Relaxed structures from a DFT study of these cases:
- MoO2Br2 adsorbed on a full inhibitor layer of acetic acid (bound by AcOH + NH2* → C2H3O2* + NH3; 4.3 per nm²) on amorphous Si3N4 with 4.3 NH2 and 4.3 NH per nm²
- the reaction MoO2Br2 → MoO2Br2* (in which the surface's Si-N bond parts) at a full inhibitor layer of acetic acid (bound by AcOH + NH2* → C2H3O2* + NH3; 4.3 per nm²) on amorphous Si3N4 with 4.3 NH2 and 4.3 NH per nm²
- the reaction N-H* + MoO2Br2 → N-MoO2Br* + HBr at a full inhibitor layer of acetic acid (bound by AcOH + NH2* → C2H3O2* + NH3; 4.3 per nm²) on amorphous Si3N4 with 4.3 NH2 and 4.3 NH per nm²
- the reaction [C2H3O2]* + MoO2Br2 → Br* + [C2H3O2]MoO2Br at a full inhibitor layer of acetic acid (bound by AcOH + NH2* → C2H3O2* + NH3; 4.3 per nm²) on amorphous Si3N4 with 4.3 NH2 and 4.3 NH per nm²
- MoO2Br2 adsorbed on a full inhibitor layer of acetic acid (bound by AcOH + NH2* → C2H3O2* + NH3; 4.3 per nm²), less one molecule per cell, on amorphous Si3N4 with 4.3 NH2 and 4.3 NH per nm²
- the reaction MoO2Br2 → MoO2Br2* (in which the surface's Si-N bond parts) at a full inhibitor layer of acetic acid (bound by AcOH + NH2* → C2H3O2* + NH3; 4.3 per nm²), less one molecule per cell, on amorphous Si3N4 with 4.3 NH2 and 4.3 NH per nm²
- the reaction N-H* + MoO2Br2 → N-MoO2Br* + HBr at a full inhibitor layer of acetic acid (bound by AcOH + NH2* → C2H3O2* + NH3; 4.3 per nm²), less one molecule per cell, on amorphous Si3N4 with 4.3 NH2 and 4.3 NH per nm²
- the reaction [C2H3O2]* + MoO2Br2 → Br* + [C2H3O2]MoO2Br at a full inhibitor layer of acetic acid (bound by AcOH + NH2* → C2H3O2* + NH3; 4.3 per nm²), less one molecule per cell, on amorphous Si3N4 with 4.3 NH2 and 4.3 NH per nm²

They can include metastable forms and reference structures, such as a clean host or a free molecule. Learned potentials proposed many of the starting structures, and made any amorphous part.

A slab (C10H33N41O10Si31), relaxed in r2SCAN+rVV10 with the first 39 atoms held:
125
Lattice="10.7284 0 0 0.5929 10.8538 0 0 0 25" pbc="T T F"
H 2.188 4.547 6
H 5.754 2.33 6.18
H 10.494 4.261 6.169
H 3.997 7.335 6.398
H 6.981 8.052 6.418
H 3.483 2.948 6.589
H 6.258 10.457 6.727
H 5.228 4.859 6.786
Si 1.007 4.577 6.898
H 1.956 8.568 7.009
H 10.335 1.802 7.179
N 3.734 6.919 7.282
Si 5.192 1.868 7.478
N 3.711 2.662 7.536
N 8.811 6.255 7.483
H 2.967 10.382 7.474
N 5.474 0.144 7.553
H 8.732 0.884 7.606
H 11.187 8.916 7.608
N 0.959 6.191 7.706
Si 7.428 7.49 7.714
N 8.138 0.096 7.828
Si 4.791 5.75 7.882
Si 2.231 7.385 7.867
N 10.335 8.554 8.019
N 1.193 3.546 8.275
Si 10.277 6.88 8.401
N 3.258 10.443 8.433
Si 10.619 2.415 8.501
N 6.178 6.616 8.522
Si 6.697 0.455 8.707
N 6.376 2.136 8.839
Si 2.889 3.427 8.774
Si 9.291 9.658 8.783
Si 8.696 4.95 8.914
N 7.897 8.588 8.904
N 9.094 3.269 8.985
N 3.942 4.813 9.137
N 2.371 7.853 9.543
Si 2.26 0.793 9.617
N 0.536 1.144 9.576
Si 3.485 9.259 9.635
Si 7.493 3.037 9.837
N 9.797 5.961 9.788
N 7.269 4.743 9.877
N 3.081 2.263 9.989
N 4.979 8.63 10.018
Si 6.634 8.918 10.034
Si 6.419 6.199 10.213
N 7.105 10.529 10.345
N 9.643 10.507 10.318
Si 3.932 5.092 10.829
N 3.418 10.558 10.808
Si 10.515 0.26 10.905
Si 1.967 7.068 11.104
N 7.049 7.586 11.082
N 5.011 6.29 11.237
N 2.299 5.336 11.273
Si 10.032 5.747 11.447
N 7.774 2.502 11.475
Si 8.421 10.295 11.518
Si 3.667 2.456 11.601
N 4.657 3.799 11.637
Si 4.705 7.94 11.642
N 0.962 9.686 11.626
N 11.112 7.049 11.749
N 10.512 4.104 11.815
N 3.035 7.994 12.142
N 4.75 1.265 12.158
N 10.464 1.359 12.29
Si 9.419 2.764 12.274
Si 1.44 4.231 12.323
Si 4.383 10.711 12.254
Si 10.65 8.561 12.441
N 8.974 8.833 12.372
Si 6.443 1.718 12.499
N 2.216 2.698 12.546
N 8.703 5.985 12.501
Si 7.942 7.485 12.502
H 4.898 4.107 12.576
N 5.255 9.283 12.602
Si 2.146 9.362 12.848
N 7.301 0.306 12.866
Si 1.282 1.391 13.196
N 2.94 10.843 13.306
H 8.775 5.478 13.376
H 5.769 9.231 13.468
H 7.745 0.207 13.773
O 6.28 2.723 13.836
O 9.075 3.189 13.846
O 6.937 7.535 13.848
O 1.309 4.945 13.855
N 0.878 8.792 13.882
O 3.508 5.227 14.198
C 2.359 5.355 14.571
H 0.968 8.105 14.614
O 0.848 1.768 14.74
C 5.686 2.254 14.97
O 5.303 1.115 15.083
C 8.984 2.594 15.057
C 7.193 7.045 15.078
O 8.612 1.459 15.218
O 8.271 6.6 15.394
H 5.166 6.582 15.479
H 4.826 4.049 15.656
C 1.645 1.813 15.848
C 1.978 5.988 15.875
H 0.914 6.21 15.926
C 5.557 3.317 16.008
H 10.428 3.807 16.002
H 2.575 6.888 16.03
C 5.988 7.121 15.958
H 3.239 10.836 15.984
H 6.507 3.838 16.138
H 8.807 4.456 16.09
H 5.68 8.165 16.059
O 2.101 2.857 16.234
C 9.382 3.531 16.151
H 1.533 10.73 16.417
C 1.835 0.49 16.513
H 2.226 5.278 16.665
H 5.219 2.881 16.943
H 6.208 6.702 16.935
H 9.252 3.053 17.118
H 2.121 0.635 17.552

A slab (Br2C10H33MoN41O12Si31), relaxed in r2SCAN+rVV10 with the first 39 atoms held:
130
Lattice="10.7284 0 0 0.5929 10.8538 0 0 0 27.5" pbc="T T F"
H 2.188 4.547 6
H 5.754 2.33 6.18
H 10.494 4.261 6.169
H 3.997 7.335 6.398
H 6.981 8.052 6.417
H 3.483 2.948 6.589
H 6.258 10.457 6.727
H 5.228 4.859 6.786
Si 1.007 4.577 6.898
H 1.956 8.568 7.009
H 10.335 1.802 7.178
N 3.734 6.919 7.282
Si 5.192 1.868 7.478
N 3.711 2.662 7.536
N 8.811 6.255 7.483
H 2.967 10.382 7.474
N 5.474 0.144 7.553
H 8.732 0.884 7.605
H 11.187 8.916 7.608
N 0.959 6.191 7.706
Si 7.428 7.49 7.714
N 8.138 0.096 7.828
Si 4.791 5.75 7.882
Si 2.231 7.385 7.867
N 10.335 8.554 8.019
N 1.193 3.546 8.275
Si 10.277 6.88 8.401
N 3.258 10.443 8.433
Si 10.619 2.415 8.501
N 6.178 6.616 8.522
Si 6.697 0.455 8.707
N 6.376 2.136 8.839
Si 2.889 3.427 8.774
Si 9.291 9.658 8.783
Si 8.696 4.95 8.914
N 7.897 8.588 8.904
N 9.094 3.269 8.985
N 3.942 4.813 9.137
N 2.371 7.853 9.543
Si 2.259 0.793 9.617
N 0.536 1.148 9.587
Si 3.486 9.258 9.633
Si 7.494 3.039 9.825
N 9.802 5.957 9.783
N 7.267 4.741 9.872
N 3.084 2.262 9.989
N 4.982 8.634 10.028
Si 6.64 8.914 10.045
Si 6.42 6.198 10.215
N 9.645 10.515 10.321
N 7.108 10.531 10.352
Si 3.926 5.092 10.826
N 3.426 10.559 10.8
Si 10.521 0.256 10.92
Si 1.956 7.07 11.108
N 7.058 7.576 11.082
N 5.008 6.288 11.235
N 2.294 5.336 11.269
Si 10.026 5.747 11.443
N 7.771 2.491 11.457
Si 8.428 10.297 11.524
Si 3.66 2.452 11.605
N 4.652 3.796 11.635
Si 4.688 7.936 11.641
N 0.963 9.676 11.629
N 10.509 4.1 11.809
N 11.101 7.049 11.755
N 4.747 1.259 12.172
N 3.026 7.986 12.15
Si 4.388 10.689 12.245
N 10.469 1.358 12.32
Si 9.421 2.763 12.276
Si 1.436 4.232 12.322
N 8.965 8.842 12.373
Si 6.444 1.712 12.454
N 2.212 2.696 12.549
N 8.68 5.972 12.474
Si 7.938 7.487 12.512
Si 10.641 8.562 12.459
H 4.867 4.123 12.574
N 5.283 9.262 12.602
N 7.335 0.342 12.873
Si 2.14 9.355 12.867
Si 1.305 1.381 13.229
H 8.781 5.462 13.344
N 2.952 10.829 13.291
H 5.468 9.139 13.594
H 7.637 0.12 13.81
O 6.249 2.791 13.771
O 9.036 3.246 13.82
O 1.31 4.945 13.85
O 7.009 7.501 13.926
N 0.865 8.809 13.888
O 3.521 5.124 14.191
C 2.383 5.298 14.577
H 0.901 8.207 14.695
C 5.732 2.444 14.925
O 5.385 1.274 15.125
C 8.8 2.809 15.077
C 7.648 7.313 15.102
O 8.855 7.214 15.165
O 8.343 1.726 15.335
Br 0.966 1.806 15.381
H 6.015 4.465 15.513
O 4.908 9.759 15.512
C 5.602 3.544 15.912
H 10.087 4.304 15.883
C 2.026 5.883 15.904
H 1.008 6.27 15.917
H 8.385 4.693 15.963
H 5.693 7.154 16.002
H 4.546 3.699 16.134
C 9.103 3.879 16.079
H 2.745 6.657 16.173
C 6.739 7.237 16.286
H 2.105 5.085 16.65
H 6.108 3.254 16.835
Mo 5.316 10.811 16.778
H 7.043 6.401 16.916
H 6.885 8.143 16.876
H 9.048 3.475 17.086
O 6.937 10.612 17.19
O 3.783 1.588 17.273
O 3.02 3.491 18.106
C 3.661 2.483 18.269
Br 4.236 9.573 18.599
H 5.379 1.778 19.35
C 4.366 2.133 19.547
H 3.834 1.312 20.031
H 4.383 2.996 20.207

A slab (BrC8H30N41O8Si31), relaxed in r2SCAN+rVV10 with the first 39 atoms held:
119
Lattice="10.7284 0 0 0.5929 10.8538 0 0 0 27.5" pbc="T T F"
H 2.188 4.547 6
H 5.754 2.33 6.18
H 10.494 4.261 6.169
H 3.997 7.335 6.398
H 6.981 8.052 6.417
H 3.483 2.948 6.589
H 6.258 10.457 6.727
H 5.228 4.859 6.786
Si 1.007 4.577 6.898
H 1.956 8.568 7.009
H 10.335 1.802 7.178
N 3.734 6.919 7.282
Si 5.192 1.868 7.478
N 3.711 2.662 7.536
N 8.811 6.255 7.483
H 2.967 10.382 7.474
N 5.474 0.144 7.553
H 8.732 0.884 7.605
H 11.187 8.916 7.608
N 0.959 6.191 7.706
Si 7.428 7.49 7.714
N 8.138 0.096 7.828
Si 4.791 5.75 7.882
Si 2.231 7.385 7.867
N 10.335 8.554 8.019
N 1.193 3.546 8.275
Si 10.277 6.88 8.401
N 3.258 10.443 8.433
Si 10.619 2.415 8.501
N 6.178 6.616 8.522
Si 6.697 0.455 8.707
N 6.376 2.136 8.839
Si 2.889 3.427 8.774
Si 9.291 9.658 8.783
Si 8.696 4.95 8.914
N 7.897 8.588 8.904
N 9.094 3.269 8.985
N 3.942 4.813 9.137
N 2.371 7.853 9.543
Si 2.261 0.793 9.618
N 0.54 1.152 9.588
Si 3.484 9.259 9.634
Si 7.492 3.037 9.833
N 9.798 5.961 9.787
N 7.268 4.742 9.876
N 3.083 2.264 9.988
N 4.979 8.632 10.021
Si 6.636 8.917 10.039
Si 6.419 6.197 10.214
N 7.111 10.529 10.344
N 9.651 10.524 10.313
Si 3.93 5.09 10.828
N 3.422 10.558 10.804
Si 10.525 0.261 10.917
Si 1.962 7.067 11.104
N 7.046 7.582 11.087
N 5.008 6.288 11.235
N 2.296 5.333 11.266
Si 10.027 5.746 11.447
N 7.769 2.497 11.47
Si 8.433 10.3 11.509
Si 3.671 2.452 11.598
N 4.657 3.798 11.636
Si 4.696 7.936 11.638
N 0.969 9.678 11.618
N 10.506 4.098 11.811
N 11.109 7.044 11.754
N 4.753 1.255 12.144
N 3.031 7.99 12.143
Si 4.387 10.702 12.249
N 10.474 1.359 12.324
Si 9.416 2.76 12.275
Si 1.436 4.228 12.312
N 8.981 8.838 12.344
Si 10.651 8.562 12.443
Si 6.443 1.711 12.492
N 2.219 2.699 12.546
N 8.688 5.983 12.491
Si 7.949 7.495 12.5
H 4.895 4.107 12.576
N 5.266 9.273 12.597
N 7.332 0.321 12.86
Si 2.144 9.36 12.854
Si 1.31 1.39 13.23
N 2.95 10.832 13.301
H 8.748 5.453 13.351
H 5.674 9.186 13.516
H 7.691 0.146 13.788
O 6.215 2.703 13.84
O 9.02 3.24 13.817
O 1.301 4.937 13.845
O 7.041 7.613 13.916
N 0.868 8.812 13.877
O 3.503 5.198 14.204
C 2.355 5.3 14.583
H 0.907 8.201 14.677
C 5.606 2.161 14.93
O 5.349 0.985 15.016
C 8.736 2.775 15.051
C 7.667 7.695 15.114
O 8.429 1.638 15.296
O 8.829 7.392 15.256
Br 0.977 1.862 15.387
H 5.265 4.176 15.61
H 8.025 4.608 15.849
H 9.765 4.415 15.935
C 1.957 5.807 15.936
H 0.962 6.251 15.92
C 5.319 3.164 16.002
H 6.562 9.273 15.988
C 8.82 3.886 16.052
H 5.806 7.693 16.154
C 6.763 8.215 16.184
H 2.698 6.51 16.308
H 4.384 2.893 16.489
H 1.925 4.948 16.613
H 6.117 3.093 16.744
H 8.717 3.495 17.061
H 7.234 8.114 17.157

A molecule (BrC2H3MoO4), relaxed in r2SCAN+rVV10:
11
BrC2H3MoO4
C 0.393 1.588 0.483
C -0.42 1.158 -0.696
O -0.384 -0.21 -0.908
O -1.048 1.85 -1.433
H 0.34 2.667 0.59
H 1.429 1.273 0.348
H 0.021 1.101 1.387
Mo -0.062 -1.86 -0.082
O 1.546 -2.299 -0.299
O -0.315 -1.697 1.572
Br -1.5 -3.57 -0.963

A molecule (BrC2H3MoO4), relaxed in r2SCAN+rVV10:
11
BrC2H3MoO4
C 0.883 1.462 1.211
C 0.297 0.41 0.351
O 0.755 -0.778 0.324
O -0.711 0.629 -0.396
H 0.921 2.404 0.666
H 1.868 1.167 1.562
H 0.224 1.607 2.07
Mo -0.718 -1.425 -1.071
O 0.387 -2.057 -2.165
O -1.307 -2.674 -0.117
Br -2.599 -0.746 -2.435

A slab (Br2C8H32MoN42O10Si31), relaxed in r2SCAN+rVV10 with the first 39 atoms held:
126
Lattice="10.7284 0 0 0.5929 10.8538 0 0 0 25" pbc="T T F"
H 2.188 4.547 6
H 5.754 2.33 6.18
H 10.494 4.261 6.169
H 3.997 7.335 6.398
H 6.981 8.052 6.418
H 3.483 2.948 6.589
H 6.258 10.457 6.727
H 5.228 4.859 6.786
Si 1.007 4.577 6.898
H 1.956 8.568 7.009
H 10.335 1.802 7.179
N 3.734 6.919 7.282
Si 5.192 1.868 7.478
N 3.711 2.662 7.536
N 8.811 6.255 7.483
H 2.967 10.382 7.474
N 5.474 0.144 7.553
H 8.732 0.884 7.606
H 11.187 8.916 7.608
N 0.959 6.191 7.706
Si 7.428 7.49 7.714
N 8.138 0.096 7.828
Si 4.791 5.75 7.882
Si 2.231 7.385 7.867
N 10.335 8.554 8.019
N 1.193 3.546 8.275
Si 10.277 6.88 8.401
N 3.258 10.443 8.433
Si 10.619 2.415 8.501
N 6.178 6.616 8.522
Si 6.697 0.455 8.707
N 6.376 2.136 8.839
Si 2.889 3.427 8.774
Si 9.291 9.658 8.783
Si 8.696 4.95 8.914
N 7.897 8.588 8.904
N 9.094 3.269 8.985
N 3.942 4.813 9.137
N 2.371 7.853 9.543
Si 2.26 0.795 9.619
N 0.541 1.145 9.573
Si 3.48 9.265 9.639
Si 7.49 3.032 9.849
N 9.8 5.954 9.782
N 7.272 4.743 9.889
N 3.094 2.257 9.984
N 4.973 8.645 10.035
Si 6.633 8.919 10.036
Si 6.415 6.199 10.214
N 7.113 10.53 10.338
N 9.661 10.515 10.312
Si 3.945 5.078 10.83
N 3.394 10.557 10.822
Si 10.518 0.291 10.918
Si 1.985 7.053 11.087
N 7.023 7.588 11.087
N 5.002 6.291 11.237
N 2.315 5.333 11.266
Si 10.039 5.734 11.442
N 7.756 2.468 11.479
Si 8.432 10.314 11.501
Si 3.688 2.446 11.596
N 4.687 3.784 11.619
N 0.394 7.046 11.693
Si 4.703 7.941 11.651
N 0.929 9.716 11.705
N 10.541 4.113 11.827
N 3.017 7.994 12.15
N 4.743 1.242 12.18
N 10.484 1.39 12.282
Si 9.405 2.79 12.334
Si 1.463 4.238 12.324
N 8.954 8.823 12.307
Si 4.357 10.702 12.281
Si 10.611 8.53 12.357
Si 6.449 1.686 12.516
N 2.242 2.701 12.535
N 8.738 6.021 12.505
Si 7.918 7.484 12.508
H 4.926 4.089 12.561
N 5.243 9.277 12.631
N 7.388 0.33 12.881
Si 2.134 9.348 12.881
Si 1.289 1.417 13.182
H 8.591 5.392 13.288
N 2.899 10.841 13.332
H 5.626 9.179 13.562
H 8.041 10.713 13.776
O 6.255 2.694 13.853
N 9.01 3.183 13.942
O 1.396 4.907 13.882
O 7.006 7.589 13.894
N 0.857 8.534 13.887
O 3.622 5.057 14.141
H 1.177 7.587 14.09
H 8.06 3.367 14.224
H 9.661 3.776 14.439
C 2.513 5.042 14.633
O 0.927 2.032 14.719
C 5.787 2.142 15.016
C 6.997 6.823 15.023
O 5.529 0.967 15.099
O 7.471 5.716 15.062
O 9.198 9.426 15.152
O 10.677 0.146 15.278
C 0.232 1.298 15.571
H 5.033 3.973 15.759
H 5.274 7.727 15.876
Mo 10.633 8.872 15.884
O 10.381 7.211 16.039
C 5.663 3.151 16.104
C 2.233 5.121 16.095
C 6.316 7.528 16.145
H 6.642 3.588 16.314
H 1.323 5.683 16.297
H 6.794 8.496 16.307
H 2.086 4.095 16.447
Br 2.513 8.841 16.433
H 3.077 5.563 16.616
H 10.555 3.042 16.726
C 10.617 1.963 16.853
H 5.256 2.682 16.995
H 6.359 6.926 17.048
H 9.69 1.554 17.246
H 0.679 1.736 17.575
Br 10.233 9.626 18.195

A slab (C8H32N42O8Si31), relaxed in r2SCAN+rVV10 with the first 39 atoms held:
121
Lattice="10.7284 0 0 0.5929 10.8538 0 0 0 25" pbc="T T F"
H 2.188 4.547 6
H 5.754 2.33 6.18
H 10.494 4.261 6.169
H 3.997 7.335 6.398
H 6.981 8.052 6.418
H 3.483 2.948 6.589
H 6.258 10.457 6.727
H 5.228 4.859 6.786
Si 1.007 4.577 6.898
H 1.956 8.568 7.009
H 10.335 1.802 7.179
N 3.734 6.919 7.282
Si 5.192 1.868 7.478
N 3.711 2.662 7.536
N 8.811 6.255 7.483
H 2.967 10.382 7.474
N 5.474 0.144 7.553
H 8.732 0.884 7.606
H 11.187 8.916 7.608
N 0.959 6.191 7.706
Si 7.428 7.49 7.714
N 8.138 0.096 7.828
Si 4.791 5.75 7.882
Si 2.231 7.385 7.867
N 10.335 8.554 8.019
N 1.193 3.546 8.275
Si 10.277 6.88 8.401
N 3.258 10.443 8.433
Si 10.619 2.415 8.501
N 6.178 6.616 8.522
Si 6.697 0.455 8.707
N 6.376 2.136 8.839
Si 2.889 3.427 8.774
Si 9.291 9.658 8.783
Si 8.696 4.95 8.914
N 7.897 8.588 8.904
N 9.094 3.269 8.985
N 3.942 4.813 9.137
N 2.371 7.853 9.543
Si 2.257 0.795 9.617
N 0.537 1.139 9.565
Si 3.48 9.262 9.638
Si 7.489 3.034 9.837
N 9.8 5.959 9.78
N 7.273 4.744 9.888
N 3.08 2.265 9.995
N 4.978 8.64 10.019
Si 6.635 8.925 10.033
Si 6.422 6.203 10.213
N 7.111 10.533 10.346
N 9.651 10.505 10.313
Si 3.938 5.088 10.83
N 3.408 10.561 10.814
Si 10.519 0.268 10.908
Si 1.97 7.071 11.103
N 7.034 7.597 11.087
N 5.014 6.288 11.241
N 2.311 5.341 11.281
Si 10.041 5.747 11.438
N 7.747 2.467 11.463
Si 8.437 10.303 11.512
Si 3.662 2.45 11.614
N 4.658 3.792 11.639
Si 4.709 7.944 11.635
N 0.951 9.691 11.647
N 11.111 7.053 11.727
N 10.53 4.106 11.786
N 3.039 7.999 12.139
N 4.736 1.254 12.188
N 10.469 1.379 12.263
Si 9.405 2.787 12.296
Si 1.441 4.224 12.301
Si 4.354 10.708 12.274
Si 10.646 8.552 12.443
N 8.965 8.835 12.372
Si 6.441 1.696 12.488
N 8.73 6.013 12.498
Si 7.94 7.486 12.501
N 2.219 2.698 12.567
H 4.907 4.099 12.576
N 5.254 9.286 12.612
N 7.378 0.345 12.875
Si 2.132 9.353 12.864
Si 1.255 1.398 13.209
H 8.562 5.327 13.227
N 2.912 10.843 13.328
H 5.681 9.2 13.522
O 6.254 2.694 13.847
H 8.042 10.773 13.787
N 9.01 3.285 13.872
O 1.285 4.911 13.859
O 6.991 7.57 13.886
N 0.886 8.722 13.877
O 3.482 5.171 14.24
H 8.095 3.244 14.284
H 9.649 3.888 14.365
C 2.33 5.224 14.622
H 0.993 8.017 14.588
O 0.867 1.917 14.75
C 5.759 2.168 15.001
C 6.862 6.76 14.957
O 5.546 0.988 15.137
O 7.572 5.807 15.169
H 4.803 7.14 15.249
O 9.955 0.451 15.251
C 10.612 1.413 15.538
H 4.819 3.946 15.656
C 5.728 7.201 15.829
C 5.541 3.22 16.038
C 1.934 5.612 16.016
H 0.941 6.058 16.045
H 5.871 8.242 16.124
H 6.467 3.773 16.207
H 2.677 6.278 16.451
H 10.313 3.248 16.589
H 1.903 4.697 16.615
H 5.657 6.562 16.705
C 10.49 2.195 16.813
H 5.186 2.763 16.957
H 9.675 1.799 17.413
H 0.699 2.131 17.369

A slab (Br2C8H32MoN42O10Si31), relaxed in r2SCAN+rVV10 with the first 39 atoms held:
126
Lattice="10.7284 0 0 0.5929 10.8538 0 0 0 25" pbc="T T F"
H 2.188 4.547 6
H 5.754 2.33 6.18
H 10.494 4.261 6.169
H 3.997 7.335 6.398
H 6.981 8.052 6.418
H 3.483 2.948 6.589
H 6.258 10.457 6.727
H 5.228 4.859 6.786
Si 1.007 4.577 6.898
H 1.956 8.568 7.009
H 10.335 1.802 7.179
N 3.734 6.919 7.282
Si 5.192 1.868 7.478
N 3.711 2.662 7.536
N 8.811 6.255 7.483
H 2.967 10.382 7.474
N 5.474 0.144 7.553
H 8.732 0.884 7.606
H 11.187 8.916 7.608
N 0.959 6.191 7.706
Si 7.428 7.49 7.714
N 8.138 0.096 7.828
Si 4.791 5.75 7.882
Si 2.231 7.385 7.867
N 10.335 8.554 8.019
N 1.193 3.546 8.275
Si 10.277 6.88 8.401
N 3.258 10.443 8.433
Si 10.619 2.415 8.501
N 6.178 6.616 8.522
Si 6.697 0.455 8.707
N 6.376 2.136 8.839
Si 2.889 3.427 8.774
Si 9.291 9.658 8.783
Si 8.696 4.95 8.914
N 7.897 8.588 8.904
N 9.094 3.269 8.985
N 3.942 4.813 9.137
N 2.371 7.853 9.543
Si 2.267 0.798 9.615
N 0.548 1.152 9.573
Si 3.477 9.265 9.641
Si 7.49 3.03 9.846
N 9.802 5.956 9.781
N 7.274 4.742 9.896
N 3.095 2.265 9.989
N 4.975 8.647 10.031
Si 6.635 8.919 10.038
Si 6.416 6.201 10.215
N 7.115 10.53 10.339
N 9.659 10.531 10.306
Si 3.939 5.084 10.83
N 3.411 10.567 10.814
Si 10.533 0.274 10.905
Si 1.979 7.063 11.098
N 7.022 7.588 11.09
N 5.001 6.292 11.236
N 2.31 5.331 11.279
Si 10.034 5.738 11.442
N 7.752 2.453 11.476
Si 8.44 10.314 11.496
Si 3.691 2.444 11.599
N 4.675 3.793 11.632
Si 4.7 7.945 11.643
N 0.971 9.681 11.614
N 0.392 7.041 11.715
N 10.52 4.091 11.785
N 3.023 7.998 12.144
N 4.747 1.24 12.173
N 10.49 1.367 12.29
Si 9.404 2.772 12.321
Si 1.436 4.213 12.285
N 8.97 8.826 12.296
Si 4.366 10.694 12.269
Si 10.634 8.548 12.36
Si 6.453 1.668 12.511
N 2.243 2.7 12.542
H 5.007 4.092 12.545
N 8.741 6.026 12.509
Si 7.928 7.495 12.508
N 5.272 9.275 12.619
N 7.406 0.329 12.888
Si 2.123 9.344 12.879
Si 1.294 1.404 13.189
H 8.458 5.296 13.154
N 2.91 10.835 13.324
H 5.502 9.144 13.598
H 7.975 10.67 13.762
O 6.23 2.659 13.861
N 9.007 3.218 13.913
O 1.257 4.801 13.879
N 0.824 8.689 13.868
O 7.119 7.639 13.96
H 8.062 3.273 14.261
O 3.319 5.552 14.264
H 9.64 3.835 14.401
O 0.962 2.007 14.746
C 2.217 5.192 14.687
O 6.87 5.523 14.663
C 6.99 6.697 14.928
C 5.629 2.125 14.964
H 3.714 6.844 14.99
O 5.415 0.942 15.068
O 0.098 0.079 15.345
O 9.149 9.45 15.394
H 4.705 3.955 15.52
C 0.358 1.233 15.632
Mo 10.668 8.728 15.578
Br 3.805 8.196 15.654
O 10.258 7.085 15.768
C 5.292 3.16 15.983
C 1.884 5.103 16.135
H 6.207 3.642 16.331
H 0.835 5.325 16.308
C 7.052 7.251 16.31
H 6.769 8.298 16.343
H 2.082 4.067 16.427
H 8.095 7.165 16.629
H 2.52 5.761 16.722
H 4.762 2.698 16.81
H 10.442 2.884 16.806
C 10.807 1.869 16.947
H 6.432 6.652 16.973
H 10.1 1.267 17.51
H 1.015 1.925 17.509
Br 0.8 9.09 17.869

A slab (BrC8H31MoN42O10Si31), relaxed in r2SCAN+rVV10 with the first 39 atoms held:
124
Lattice="10.7284 0 0 0.5929 10.8538 0 0 0 25" pbc="T T F"
H 2.188 4.547 6
H 5.754 2.33 6.18
H 10.494 4.261 6.169
H 3.997 7.335 6.398
H 6.981 8.052 6.418
H 3.483 2.948 6.589
H 6.258 10.457 6.727
H 5.228 4.859 6.786
Si 1.007 4.577 6.898
H 1.956 8.568 7.009
H 10.335 1.802 7.179
N 3.734 6.919 7.282
Si 5.192 1.868 7.478
N 3.711 2.662 7.536
N 8.811 6.255 7.483
H 2.967 10.382 7.474
N 5.474 0.144 7.553
H 8.732 0.884 7.606
H 11.187 8.916 7.608
N 0.959 6.191 7.706
Si 7.428 7.49 7.714
N 8.138 0.096 7.828
Si 4.791 5.75 7.882
Si 2.231 7.385 7.867
N 10.335 8.554 8.019
N 1.193 3.546 8.275
Si 10.277 6.88 8.401
N 3.258 10.443 8.433
Si 10.619 2.415 8.501
N 6.178 6.616 8.522
Si 6.697 0.455 8.707
N 6.376 2.136 8.839
Si 2.889 3.427 8.774
Si 9.291 9.658 8.783
Si 8.696 4.95 8.914
N 7.897 8.588 8.904
N 9.094 3.269 8.985
N 3.942 4.813 9.137
N 2.371 7.853 9.543
Si 2.265 0.796 9.617
N 0.544 1.148 9.569
Si 3.48 9.262 9.637
Si 7.49 3.033 9.845
N 9.802 5.956 9.783
N 7.271 4.743 9.887
N 3.089 2.263 9.99
N 4.973 8.637 10.03
Si 6.632 8.919 10.035
Si 6.417 6.2 10.215
N 7.108 10.53 10.34
N 9.649 10.527 10.308
Si 3.941 5.083 10.83
N 3.413 10.56 10.814
Si 10.523 0.276 10.897
Si 1.98 7.059 11.098
N 7.031 7.59 11.086
N 5.005 6.291 11.241
N 2.312 5.334 11.27
Si 10.04 5.729 11.443
N 7.753 2.466 11.476
Si 8.43 10.313 11.502
Si 3.683 2.448 11.602
N 4.676 3.79 11.631
Si 4.699 7.94 11.65
N 0.964 9.678 11.591
N 0.393 7.04 11.719
N 10.534 4.092 11.801
N 4.745 1.246 12.175
N 3.019 8 12.154
N 10.484 1.36 12.286
Si 9.403 2.773 12.323
Si 1.45 4.228 12.31
N 8.969 8.83 12.319
Si 4.369 10.701 12.269
Si 10.635 8.547 12.354
Si 6.447 1.689 12.509
N 8.725 6.003 12.488
Si 7.938 7.481 12.499
N 2.238 2.699 12.551
H 4.924 4.099 12.569
N 5.25 9.275 12.624
Si 2.118 9.367 12.847
N 7.375 0.327 12.879
Si 1.292 1.406 13.184
H 8.583 5.377 13.273
N 2.911 10.84 13.316
H 5.712 9.203 13.52
H 8.057 10.747 13.79
O 6.235 2.687 13.853
N 8.991 3.168 13.928
O 1.323 4.893 13.863
O 7.058 7.617 13.909
N 0.827 8.736 13.869
H 8.047 3.416 14.182
O 3.527 5.179 14.175
H 9.667 3.713 14.444
C 2.394 5.186 14.612
O 0.867 1.972 14.725
O 7.228 5.6 14.906
C 5.709 2.147 14.99
C 6.94 6.768 14.963
O 5.461 0.969 15.083
O 9.255 9.917 15.427
O 9.793 7.325 15.489
Mo 10.567 8.837 15.521
O 1.064 10.831 15.597
C 0.362 1.189 15.668
H 4.865 3.967 15.667
H 5.399 7.868 15.917
C 2.047 5.468 16.038
C 5.502 3.168 16.055
H 1.026 5.831 16.14
C 6.39 7.476 16.157
H 6.454 3.642 16.298
H 7.028 8.33 16.39
H 9.33 1.946 16.463
H 2.755 6.172 16.468
H 2.136 4.525 16.587
C 10.38 1.892 16.768
H 5.065 2.699 16.932
H 10.747 2.907 16.902
H 6.329 6.796 17.002
H 10.445 1.312 17.685
Br 0.84 8.65 17.765
